Relaxed structures: I4/mmm KAgO(101) on P42/mnm SnO2(101)

1 cell of KAgO(101) on 2 of SnO2(101), with [11-1] along [1-1-1]; the film is strained by +2.6% and −2.8% in the plane and −0.1% along its normal. The learned potential PET-MAD placed the film on the substrate, for up to three pairs of terminations. DFT then relaxed up to 6 Å on each side of the interface, with the rest of the substrate held and the rest of the film rigid, and the same atoms of each slab alone.

The interface (16 Ag, 16 K, 72 O and 28 Sn atoms), relaxed in r2SCAN+rVV10:
132
Lattice="4.7519 5.7317 0 -4.7519 5.7317 0 0 0 51.2" pbc="T T F"
O 1.494 3.852 6.842
O -3.876 6.72 6.843
O 0.876 6.72 6.843
O 1.494 9.583 6.842
Sn 0.182 5.092 7.716
Sn -2.557 7.959 7.716
Sn 2.195 7.959 7.716
Sn 0.182 10.824 7.716
O -0.911 3.379 8.416
O -1.466 6.245 8.414
O 3.286 6.245 8.414
O -0.911 9.11 8.416
O 1.455 2.027 9.597
O -3.832 4.892 9.598
O 0.92 4.892 9.598
O 1.455 7.759 9.597
Sn -0.032 3.222 10.323
Sn -2.345 6.088 10.323
Sn 2.407 6.088 10.323
Sn -0.032 8.953 10.323
O -0.927 1.568 11.144
O -1.452 4.433 11.142
O 3.3 4.433 11.142
O -0.927 7.299 11.144
O 0.924 3.098 12.171
O -3.3 5.964 12.171
O 1.452 5.964 12.171
O 0.923 8.829 12.171
Sn 0 1.436 12.983
Sn -2.376 4.302 12.983
Sn 2.376 4.302 12.983
Sn 0 7.168 12.983
O -1.452 2.64 13.795
O -0.923 5.506 13.795
O 3.828 5.506 13.795
O -1.452 8.372 13.795
O 0.924 1.306 14.828
O -3.3 4.172 14.828
O 1.452 4.172 14.828
O 0.923 7.037 14.828
Sn 0 5.376 15.64
Sn -2.376 8.242 15.64
Sn 2.376 8.242 15.64
Sn 0 11.107 15.64
O -0.924 3.714 16.452
O -1.452 6.58 16.452
O 3.3 6.58 16.452
O -0.923 9.446 16.452
O 1.452 2.38 17.485
O -3.828 5.246 17.485
O 0.923 5.246 17.485
O 1.452 8.111 17.485
Sn 0 3.584 18.297
Sn -2.376 6.45 18.297
Sn 2.376 6.45 18.297
Sn 0 9.316 18.297
O -0.923 1.922 19.109
O -1.452 4.788 19.109
O 3.299 4.788 19.109
O -0.924 7.654 19.109
O 0.947 3.45 20.137
O -3.306 6.311 20.117
O 1.435 6.315 20.144
O 0.915 9.178 20.133
Sn 0.059 1.792 20.941
Sn -2.41 4.654 20.913
Sn 2.345 4.659 20.983
Sn -0.004 7.546 20.972
O -1.383 3.03 21.67
O -0.956 5.863 21.671
O 3.808 5.887 21.696
O -1.458 8.753 21.816
O 0.962 1.609 22.835
O -3.288 4.493 22.773
O 0.947 7.345 22.804
O 1.449 4.535 22.913
Sn -2.243 2.764 23.459
Sn -0.227 5.565 23.512
Sn 4.658 5.685 23.516
Sn -2.238 8.551 23.765
O 3.299 6.943 24.413
O -1.105 4.049 24.487
O -1.241 6.935 24.487
O -0.759 9.869 24.516
O 1.625 3 25.547
K 2.185 5.427 26.093
Ag 0.054 2.063 26.578
Ag -1.7 7.769 26.819
K 1.515 8.773 27.008
O 3.39 6.975 27.89
O -0.224 6.923 28.009
Ag -4.647 5.731 28.591
Ag -1.71 5.677 28.674
K 1.54 5.376 29.008
O -3.219 4.432 29.293
K -1.502 2.624 30.223
K -0.191 8.379 30.241
O 1.531 6.593 31.286
K -3.22 5.548 31.798
Ag 0.094 5.284 31.947
Ag 2.96 5.279 31.943
O -0.394 9.7 32.649
O -1.301 3.972 32.658
Ag 0.097 2.656 33.36
Ag -1.79 8.384 33.356
K 1.526 8.121 33.506
O -3.223 7.094 34.044
K -1.522 5.316 35.017
K -0.173 11.038 35.014
O 1.528 9.259 35.984
K 1.531 2.502 36.523
Ag -1.792 2.233 36.668
Ag 0.094 7.97 36.673
O -0.394 0.923 37.374
O -1.301 6.658 37.383
Ag 0.097 5.342 38.085
Ag 2.962 5.338 38.081
K -3.227 5.075 38.231
O 1.529 4.048 38.769
K -1.493 7.999 39.701
K -0.169 2.286 39.753
O -3.207 6.207 40.714
K 1.603 5.267 41.244
Ag -1.749 4.96 41.45
Ag 0.081 10.651 41.381
O -1.35 9.333 42.01
O -0.312 3.698 42.227
Ag 0.084 8.086 42.731
K 1.567 1.994 42.808
Ag -1.767 2.378 42.855
O 1.522 6.837 43.418
K 0.154 5.085 44.383

The strained slab of I4/mmm KAgO(101) alone (16 Ag, 16 K and 16 O atoms), relaxed in r2SCAN+rVV10:
48
Lattice="4.7519 5.7317 0 -4.7519 5.7317 0 0 0 32" pbc="T T F"
K 1.527 5.896 6.79
O 1.503 3.673 7.608
Ag 0.01 2.422 8.104
Ag -1.756 8.152 8.101
K 1.501 8.785 8.078
O -0.24 6.893 8.689
O 3.248 6.895 8.695
Ag -1.738 5.676 9.451
Ag -0.006 11.409 9.456
K 1.501 5.228 9.8
O -3.247 4.475 10.197
K -1.54 2.597 11.137
K -0.2 8.327 11.132
O 1.506 6.572 12.145
K -3.243 5.535 12.663
Ag 0.071 5.271 12.813
Ag 2.937 5.266 12.808
O -1.324 3.959 13.523
O -0.416 9.688 13.514
Ag 0.075 2.643 14.225
Ag -1.812 8.371 14.221
K 1.503 8.108 14.371
O -3.245 7.081 14.909
K -1.544 5.303 15.883
K -0.196 11.025 15.879
O 1.506 9.246 16.85
K 1.509 2.49 17.388
Ag -1.815 2.22 17.533
Ag 0.071 7.957 17.538
O -0.416 0.91 18.239
O -1.324 6.645 18.248
Ag 2.94 5.325 18.946
Ag 0.075 5.329 18.951
K -3.249 5.062 19.096
O 1.507 4.035 19.634
K -0.192 2.273 20.618
K -1.515 7.986 20.566
O -3.229 6.194 21.579
K 1.581 5.254 22.11
Ag 0.059 10.639 22.246
Ag -1.772 4.947 22.315
O -1.373 9.32 22.875
O -0.335 3.685 23.092
Ag 0.062 8.074 23.596
K 1.545 1.981 23.673
Ag -1.789 2.365 23.72
O 1.5 6.824 24.284
K 0.132 5.072 25.249
